Relaxed structures from a DFT study of Fe on Zr's site in ZrO2 (P21/c)

They can include metastable forms, forms that only their symmetry keeps from distorting, and reference structures, such as a clean host or a free molecule. Many lattices were held, and may come from another functional. Learned potentials proposed many of the starting structures, and made any amorphous part.

A supercell with the defect (1 Fe, 96 O and 47 Zr atoms, charge +1, net moment 5 μB), relaxed in HSE06:
144
Lattice="-4.2917 -10.4497 -5.2508 4.2917 -10.4497 5.2508 -11.1685 5.2249 5.2802" pbc="T T T"
Zr -3.393 -10.301 -3.774
O -4.938 -9.119 -2.82
O -4.491 -6.562 -2.494
O -4.52 -11.795 -2.426
O -2.622 -9.561 -1.854
O -7.758 -9.542 -1.855
O -2.583 -4.244 -1.858
O -2.6 -14.778 -1.829
Zr -6.062 -10.664 -1.511
Zr -6.072 -5.47 -1.51
Zr -3.804 -13.295 -1.071
Zr -8.965 -8.065 -1.088
Zr -3.798 -8.073 -1.123
O -2.104 -17.404 -0.798
O -2.095 -12.171 -0.775
O -7.254 -12.145 -0.78
O -7.263 -6.941 -0.771
O -2.114 -6.913 -0.783
O -12.43 -6.916 -0.75
O -5.37 -14.421 -0.1
O -0.201 -14.42 -0.119
O -10.523 -9.172 -0.106
O -5.363 -9.179 -0.142
O -0.238 -9.176 -0.127
O -10.544 -3.957 -0.104
O -5.391 -3.96 -0.13
O -0.251 -3.98 -0.113
O -10.077 -6.499 0.141
O -4.93 -6.494 0.14
O -4.926 -11.724 0.166
O -3.036 -3.513 0.739
O -3.033 -13.973 0.81
O -8.181 -8.755 0.792
O -3.03 -8.743 0.781
O -13.418 -3.524 0.786
O -8.2 -3.516 0.801
Zr -1.359 -18.068 1.102
Zr -6.488 -12.834 1.122
Zr -1.336 -12.84 1.105
Zr -11.638 -7.626 1.124
Zr -6.488 -7.612 1.121
Zr -1.341 -7.606 1.103
Zr -11.679 -2.396 1.111
Zr -6.505 -2.385 1.119
Zr -1.289 -2.42 1.179
Zr -4.25 -15.456 1.545
Zr 0.909 -15.455 1.518
Zr -9.39 -10.227 1.544
Zr -4.237 -10.225 1.533
Zr 0.874 -10.21 1.487
Zr -9.404 -5.004 1.543
Zr -4.232 -4.993 1.525
Zr 0.926 -5.013 1.526
Zr -4.244 0.213 1.529
O -2.539 -16.604 1.846
O -2.519 -11.343 1.844
O -2.536 -6.127 1.849
O -7.698 -0.895 1.847
O -2.529 -0.913 1.794
O -7.692 -11.359 1.867
O -12.826 -6.135 1.874
O -7.698 -6.138 1.863
O -5.808 -14.331 2.517
O -0.662 -14.342 2.511
O -10.955 -9.11 2.529
O -5.797 -9.107 2.514
O -0.588 -9.106 2.523
O -10.974 -3.876 2.52
O -5.8 -3.877 2.493
O -0.636 -3.891 2.531
O -5.809 1.344 2.513
O -5.361 -1.332 2.747
O -5.363 -17.015 2.758
O -10.504 -11.779 2.764
O -5.354 -11.788 2.781
O -0.187 -11.796 2.751
O -10.501 -6.567 2.78
O -5.36 -6.559 2.784
O -0.21 -6.567 2.761
O -10.533 -1.325 2.775
O -3.479 -14.783 3.423
O -8.604 -14.745 3.393
O 1.781 -9.575 3.404
O -8.614 -9.528 3.437
O -3.456 -9.532 3.417
O -8.63 -4.312 3.422
O -3.453 -4.295 3.394
O -8.636 0.919 3.432
Zr -6.925 -15.902 3.746
Zr -12.061 -10.676 3.748
Zr -1.772 -10.676 3.738
Zr -12.085 -5.448 3.744
Zr -6.927 -5.437 3.744
Zr -1.773 -5.449 3.739
Zr -6.94 -0.196 3.735
Zr -6.926 -10.681 3.756
Zr -12.075 -0.219 3.764
Zr -9.843 -13.32 4.138
Zr 0.406 -13.321 4.142
Zr -4.671 -2.822 4.141
Zr -4.682 -13.287 4.169
Zr -9.816 -8.053 4.175
Zr -4.675 -8.061 4.168
Zr 0.474 -8.031 4.18
Zr -9.836 -2.828 4.162
Zr -9.863 2.44 4.229
O 2.245 -12.059 4.438
O -8.141 -12.165 4.485
O -2.962 -12.162 4.473
O -8.134 -6.895 4.535
O -2.976 -6.92 4.487
O -8.134 -1.701 4.464
O -11.392 -14.639 4.947
O -1.086 -9.191 5.132
O -6.225 -3.951 5.105
O -6.252 -9.167 5.161
O -10.958 -11.767 5.401
O -5.808 -11.722 5.404
O -0.612 -11.735 5.368
O -10.932 -6.487 5.411
O -5.787 -6.505 5.445
O -0.619 -6.521 5.378
O -10.941 -1.279 5.408
O -5.787 -1.259 5.377
O -10.831 3.74 5.614
O -3.901 -8.751 6.043
O 1.243 -8.745 6.022
O -3.892 -3.521 6.022
O -9.058 -8.707 6.084
O -9.066 -3.519 6.052
O -9.022 1.657 6.051
Zr -7.352 -2.361 6.337
Zr -7.341 -7.617 6.397
Zr -2.209 -7.624 6.37
Zr -5.11 -10.216 6.812
Zr -5.088 -4.98 6.776
O -8.568 -11.343 7.116
O -3.424 -6.156 7.122
O -8.556 -0.917 7.121
O -8.517 -6.043 7.161
O -6.654 -3.827 7.688
O -6.657 -9.046 7.794
O -6.347 -6.426 8.145
Fe -7.811 -5.22 8.686

A supercell with the defect (1 Fe, 96 O and 47 Zr atoms, charge +1, net moment 3 μB), relaxed in HSE06:
144
Lattice="-4.2917 -10.4497 -5.2508 4.2917 -10.4497 5.2508 -11.1685 5.2249 5.2802" pbc="T T T"
Zr -3.439 -10.147 -3.735
O -4.975 -8.821 -2.903
O -4.524 -11.724 -2.496
O -4.299 -6.337 -2.255
O -2.688 -9.534 -1.853
O -2.55 -4.246 -1.852
O -2.617 -14.794 -1.816
O -7.778 -9.539 -1.846
Zr -6.093 -10.663 -1.501
Zr -5.98 -5.481 -1.482
Zr -3.819 -13.27 -1.1
Zr -8.963 -8.048 -1.081
Zr -3.817 -7.983 -1.118
O -2.087 -17.462 -0.76
O -2.12 -12.163 -0.792
O -7.262 -12.14 -0.765
O -12.416 -6.928 -0.762
O -7.251 -6.932 -0.777
O -2.067 -6.929 -0.775
O -5.368 -9.184 -0.166
O -0.343 -19.566 -0.134
O -5.365 -14.422 -0.109
O -0.202 -14.441 -0.112
O -10.534 -9.175 -0.095
O -0.233 -9.177 -0.139
O -10.524 -3.954 -0.135
O -5.356 -3.982 -0.109
O -0.221 -3.923 -0.125
O -4.923 -11.737 0.141
O -10.083 -6.494 0.142
O -4.944 -6.515 0.207
O 0.07 -17.049 0.251
O -8.173 -3.564 0.75
O -3.012 -14.027 0.762
O -8.191 -8.758 0.786
O -3.046 -8.725 0.791
O -13.36 -3.523 0.777
O -3.036 -3.501 0.804
Fe -1.471 -18.16 0.85
Zr -6.49 -12.839 1.125
Zr -1.332 -12.845 1.108
Zr -11.663 -7.593 1.136
Zr -6.504 -7.618 1.13
Zr -1.342 -7.607 1.089
Zr -11.644 -2.379 1.114
Zr -6.501 -2.404 1.114
Zr -1.333 -2.368 1.097
Zr -4.237 -15.476 1.494
Zr -4.229 -10.216 1.51
Zr 0.897 -10.234 1.506
Zr -9.403 -5.007 1.543
Zr 0.914 -4.994 1.527
Zr 0.885 -15.484 1.575
Zr -9.4 -10.217 1.553
Zr -4.238 -4.994 1.552
Zr -4.26 0.185 1.569
O -2.313 -16.837 1.73
O -2.544 -11.373 1.843
O -2.527 -6.109 1.85
O -2.547 -0.879 1.844
O -7.699 -11.364 1.864
O -12.878 -6.101 1.857
O -7.708 -6.146 1.874
O -7.691 -0.925 1.862
O -5.769 -14.363 2.483
O -0.658 -14.303 2.512
O -10.981 -9.111 2.545
O -5.793 -9.117 2.499
O -0.68 -9.111 2.498
O -10.974 -3.878 2.508
O -5.806 -3.866 2.526
O -0.636 -3.851 2.51
O -5.815 1.345 2.517
O -5.339 -17.018 2.75
O -10.52 -11.767 2.833
O -5.362 -11.818 2.765
O -0.206 -11.78 2.757
O -10.536 -6.56 2.775
O -5.365 -6.562 2.793
O -0.201 -6.569 2.758
O -10.502 -1.338 2.765
O -5.339 -1.317 2.771
O -3.419 -14.849 3.321
O -8.628 -14.757 3.429
O -3.466 -9.557 3.421
O -8.611 -9.523 3.415
O 1.653 -9.535 3.39
O -8.622 -4.296 3.41
O -3.471 -4.314 3.437
O -8.623 0.912 3.428
Zr -6.928 -15.898 3.742
Zr -6.916 -10.68 3.742
Zr -1.777 -10.693 3.73
Zr -12.114 -5.438 3.731
Zr -1.775 -5.444 3.734
Zr -12.065 -10.639 3.782
Zr -6.928 -5.448 3.755
Zr -12.062 -0.202 3.75
Zr -6.932 -0.211 3.76
Zr -4.645 -13.332 4.127
Zr 0.419 -8.083 4.104
Zr -9.845 -13.279 4.184
Zr 0.488 -13.282 4.155
Zr -9.819 -8.061 4.189
Zr -4.671 -8.064 4.164
Zr -9.833 -2.829 4.167
Zr -4.683 -2.834 4.182
Zr -9.827 2.402 4.168
O -2.962 -12.195 4.457
O -8.167 -12.121 4.503
O 2.166 -12.126 4.483
O -8.134 -6.917 4.5
O -2.945 -6.946 4.476
O -8.132 -1.692 4.509
O -6.228 -9.186 5.138
O -1.018 -9.197 5.155
O -6.242 -3.956 5.155
O -5.786 -11.738 5.381
O -0.654 -11.734 5.398
O -10.962 -6.504 5.4
O -5.787 -6.502 5.405
O -0.604 -6.52 5.38
O -10.923 -1.25 5.41
O -5.798 -1.276 5.419
O -10.953 4.013 5.393
O -3.885 -8.757 6.046
O 1.347 -8.717 6.01
O -3.899 -3.522 6.05
O -9.055 -8.751 6.057
O -9.061 -3.526 6.051
O -9.056 1.707 6.07
Zr -7.364 -7.626 6.378
Zr -2.204 -7.617 6.376
Zr -7.371 -2.39 6.389
Zr -5.101 -10.238 6.787
Zr -5.113 -5.004 6.797
O -8.55 -11.358 7.125
O -8.569 -6.131 7.119
O -3.4 -6.134 7.108
O -8.578 -0.937 7.179
O -6.65 -9.108 7.768
O -6.672 -3.874 7.784
O -6.232 -6.562 8.027
Zr -7.813 -5.443 8.989
